Relaxed structures: Fm-3m Al(111) on C2/m BiSe2(100)

15 cells of Al(111) on 2 of BiSe2(100), with [10-1] along [010]; the film is strained by −0.3% and −1.4% in the plane and +0.9% along its normal. The learned potential PET-MAD placed the film on the substrate, for up to three pairs of terminations. DFT then relaxed up to 6 Å on each side of the interface, with the rest of the substrate held and the rest of the film rigid, and the same atoms of each slab alone.

The interface (Al90Bi32Se64), relaxed in r2SCAN+rVV10:
186
Lattice="-8.3243 0 0 -4.1622 -12.1382 0 0 0 53.76" pbc="T T F"
Se -8.303 -11.641 6.986
Se -4.141 -11.641 6.986
Bi -10.932 -7.872 7.722
Bi -6.77 -7.872 7.722
Se -10.04 -5.537 8.194
Se -5.878 -5.537 8.194
Bi -6.217 -0.064 8.775
Bi -2.055 -0.064 8.775
Se -8.309 -2.194 8.945
Se -4.147 -2.194 8.945
Se -8.895 -8.065 9.595
Se -4.733 -8.065 9.595
Se -8.311 -10.218 10.585
Se -4.149 -10.218 10.585
Se -8.312 -3.223 11.094
Se -4.15 -3.223 11.094
Bi -6.222 -5.235 11.475
Bi -2.059 -5.235 11.475
Se -6.281 -0.433 12.175
Se -2.118 -0.433 12.175
Bi -10.405 -9.893 12.714
Bi -6.243 -9.893 12.714
Se -8.324 -6.965 12.865
Se -4.162 -6.965 12.865
Se -6.243 -4.004 13.946
Se -2.081 -4.004 13.946
Bi -8.324 -1.076 14.097
Bi -4.162 -1.076 14.097
Se -8.324 -10.545 14.668
Se -4.162 -10.545 14.668
Bi -8.324 -5.651 15.257
Bi -4.162 -5.651 15.257
Se -10.405 -7.713 15.596
Se -6.243 -7.713 15.596
Se -6.243 -0.873 16.25
Se -2.081 -0.873 16.25
Se -6.243 -3.046 17.216
Se -2.081 -3.046 17.216
Se -10.405 -8.345 17.87
Se -6.243 -8.345 17.87
Bi -8.324 -10.407 18.21
Bi -4.162 -10.407 18.21
Se -8.324 -5.513 18.798
Se -4.162 -5.513 18.798
Bi -8.324 -2.844 19.369
Bi -4.162 -2.844 19.369
Se -10.405 -12.054 19.52
Se -6.243 -12.054 19.52
Se -8.324 -9.093 20.602
Se -4.162 -9.093 20.602
Bi -10.405 -6.165 20.753
Bi -6.243 -6.165 20.753
Se -6.243 -3.496 21.323
Se -2.081 -3.496 21.323
Bi -10.405 -10.74 21.912
Bi -6.243 -10.74 21.912
Se -8.324 -0.664 22.252
Se -4.162 -0.664 22.252
Se -8.324 -5.962 22.906
Se -4.162 -5.962 22.906
Se -8.324 -8.136 23.871
Se -4.162 -8.136 23.871
Se -8.324 -1.296 24.525
Se -4.162 -1.296 24.525
Bi -6.243 -3.358 24.865
Bi -2.081 -3.358 24.865
Se -10.405 -10.602 25.454
Se -6.243 -10.602 25.454
Bi -10.405 -7.933 26.025
Bi -6.243 -7.933 26.025
Se -8.324 -5.005 26.175
Se -4.162 -5.005 26.175
Se -6.243 -2.044 27.257
Se -2.081 -2.044 27.257
Bi -8.324 -11.254 27.408
Bi -4.162 -11.254 27.408
Se -8.312 -8.576 27.971
Se -4.168 -8.577 27.973
Bi -8.329 -3.681 28.533
Bi -4.168 -3.679 28.533
Se -6.242 -5.663 29.192
Se -2.077 -5.632 29.165
Se -10.405 -10.976 29.441
Se -6.239 -11.067 29.537
Se -6.193 -0.851 30.734
Se -2.058 -0.972 30.782
Se -6.218 -5.397 31.583
Se -2.034 -5.359 31.567
Bi -4.082 -7.272 32.146
Bi -8.34 -7.273 32.161
Bi -8.33 -11.587 32.262
Bi -4.105 -11.615 32.289
Se -10.381 -9.46 32.59
Se -6.167 -9.473 32.957
Se -7.983 -2.861 33.27
Se -4.471 -2.877 33.271
Al -6.215 -1.979 34.892
Al -8.961 -6.882 35.017
Al -3.443 -6.883 35.016
Al -8.948 -11.744 35.142
Al -10.36 -9.303 35.075
Al -7.596 -4.53 35.12
Al -4.807 -4.532 35.13
Al -11.769 -11.738 35.162
Al -7.584 -9.31 35.228
Al -4.82 -9.311 35.231
Al -6.201 -6.842 35.246
Al -3.348 -2.027 35.235
Al -6.203 -11.808 35.286
Al -2.043 -4.531 35.275
Al -0.751 -2.03 35.253
Al -6.202 -3.62 37.369
Al -7.581 -1.228 37.439
Al -4.815 -1.232 37.436
Al -10.367 -10.927 37.48
Al -7.582 -10.942 37.527
Al -4.803 -10.937 37.527
Al -8.985 -8.493 37.5
Al -6.195 -8.522 37.502
Al -3.409 -8.49 37.493
Al -10.351 -6.09 37.501
Al -7.577 -6.087 37.521
Al -4.817 -6.09 37.518
Al -8.941 -3.669 37.475
Al -3.453 -3.661 37.475
Al -2.036 -1.217 37.594
Al -11.733 -10.168 39.806
Al -8.958 -10.168 39.806
Al -6.183 -10.168 39.806
Al -10.345 -7.74 39.806
Al -7.571 -7.74 39.806
Al -4.796 -7.74 39.806
Al -8.958 -5.313 39.806
Al -6.183 -5.313 39.806
Al -3.408 -5.313 39.806
Al -7.571 -2.885 39.806
Al -4.796 -2.885 39.806
Al -2.021 -2.885 39.806
Al -6.183 -0.457 39.806
Al -3.408 -0.457 39.806
Al -0.634 -0.457 39.806
Al -11.733 -11.786 42.122
Al -8.958 -11.786 42.122
Al -6.183 -11.786 42.122
Al -10.345 -9.359 42.122
Al -7.571 -9.359 42.122
Al -4.796 -9.359 42.122
Al -8.958 -6.931 42.122
Al -6.183 -6.931 42.122
Al -3.408 -6.931 42.122
Al -7.571 -4.503 42.122
Al -4.796 -4.503 42.122
Al -2.021 -4.503 42.122
Al -8.958 -2.076 42.122
Al -6.183 -2.076 42.122
Al -3.408 -2.076 42.122
Al -10.342 -10.972 44.432
Al -7.567 -10.972 44.432
Al -4.792 -10.972 44.432
Al -8.954 -8.544 44.432
Al -6.18 -8.544 44.432
Al -3.405 -8.544 44.432
Al -10.342 -6.116 44.432
Al -7.567 -6.116 44.432
Al -4.792 -6.116 44.432
Al -8.954 -3.689 44.432
Al -6.18 -3.689 44.432
Al -3.405 -3.689 44.432
Al -7.567 -1.261 44.432
Al -4.792 -1.261 44.432
Al -2.018 -1.261 44.432
Al -11.73 -10.154 46.763
Al -8.956 -10.154 46.763
Al -6.181 -10.154 46.763
Al -10.343 -7.727 46.763
Al -7.568 -7.727 46.763
Al -4.793 -7.727 46.763
Al -8.956 -5.299 46.763
Al -6.181 -5.299 46.763
Al -3.406 -5.299 46.763
Al -7.568 -2.872 46.763
Al -4.793 -2.872 46.763
Al -2.019 -2.872 46.763
Al -6.181 -0.444 46.763
Al -3.406 -0.444 46.763
Al -0.631 -0.444 46.763

The strained slab of Fm-3m Al(111) alone (Al90), relaxed in r2SCAN+rVV10:
90
Lattice="-8.3243 0 0 -4.1622 -12.1382 0 0 0 25.6" pbc="T T F"
Al -11.739 -11.758 7.002
Al -8.964 -11.758 7.002
Al -6.189 -11.758 7.002
Al -10.351 -9.331 7.002
Al -7.576 -9.331 7.002
Al -4.802 -9.331 7.002
Al -8.964 -6.903 7.002
Al -6.189 -6.903 7.002
Al -3.414 -6.903 7.002
Al -7.577 -4.475 7.002
Al -4.802 -4.475 7.002
Al -2.027 -4.475 7.002
Al -8.964 -2.047 7.002
Al -6.189 -2.047 7.002
Al -3.414 -2.047 7.002
Al -10.348 -10.938 9.332
Al -7.573 -10.938 9.332
Al -4.798 -10.938 9.332
Al -8.96 -8.51 9.332
Al -6.186 -8.51 9.332
Al -3.411 -8.51 9.332
Al -10.348 -6.082 9.332
Al -7.573 -6.082 9.332
Al -4.798 -6.082 9.332
Al -8.96 -3.655 9.332
Al -6.186 -3.655 9.332
Al -3.411 -3.655 9.332
Al -7.573 -1.227 9.332
Al -4.798 -1.227 9.332
Al -2.023 -1.227 9.332
Al -11.737 -10.117 11.641
Al -8.962 -10.117 11.641
Al -6.187 -10.117 11.641
Al -10.35 -7.69 11.641
Al -7.575 -7.69 11.641
Al -4.8 -7.69 11.641
Al -8.962 -5.262 11.641
Al -6.187 -5.262 11.641
Al -3.413 -5.262 11.641
Al -7.575 -2.834 11.641
Al -4.8 -2.834 11.641
Al -2.025 -2.834 11.641
Al -6.187 -0.407 11.641
Al -3.413 -0.407 11.641
Al -0.638 -0.407 11.641
Al -11.737 -11.736 13.957
Al -8.962 -11.736 13.957
Al -6.187 -11.736 13.957
Al -10.35 -9.308 13.957
Al -7.575 -9.308 13.957
Al -4.8 -9.308 13.957
Al -8.962 -6.881 13.957
Al -6.187 -6.881 13.957
Al -3.413 -6.881 13.957
Al -7.575 -4.453 13.957
Al -4.8 -4.453 13.957
Al -2.025 -4.453 13.957
Al -8.962 -2.025 13.957
Al -6.187 -2.025 13.957
Al -3.413 -2.025 13.957
Al -10.346 -10.921 16.267
Al -7.571 -10.921 16.267
Al -4.796 -10.921 16.267
Al -8.959 -8.493 16.267
Al -6.184 -8.493 16.267
Al -3.409 -8.493 16.267
Al -10.346 -6.066 16.267
Al -7.571 -6.066 16.267
Al -4.796 -6.066 16.267
Al -8.959 -3.638 16.267
Al -6.184 -3.638 16.267
Al -3.409 -3.638 16.267
Al -7.571 -1.21 16.267
Al -4.796 -1.21 16.267
Al -2.022 -1.21 16.267
Al -11.734 -10.104 18.598
Al -8.96 -10.104 18.598
Al -6.185 -10.104 18.598
Al -10.347 -7.676 18.598
Al -7.572 -7.676 18.598
Al -4.798 -7.676 18.598
Al -8.96 -5.249 18.598
Al -6.185 -5.249 18.598
Al -3.41 -5.249 18.598
Al -7.572 -2.821 18.598
Al -4.798 -2.821 18.598
Al -2.023 -2.821 18.598
Al -6.185 -0.393 18.598
Al -3.41 -0.393 18.598
Al -0.635 -0.393 18.598
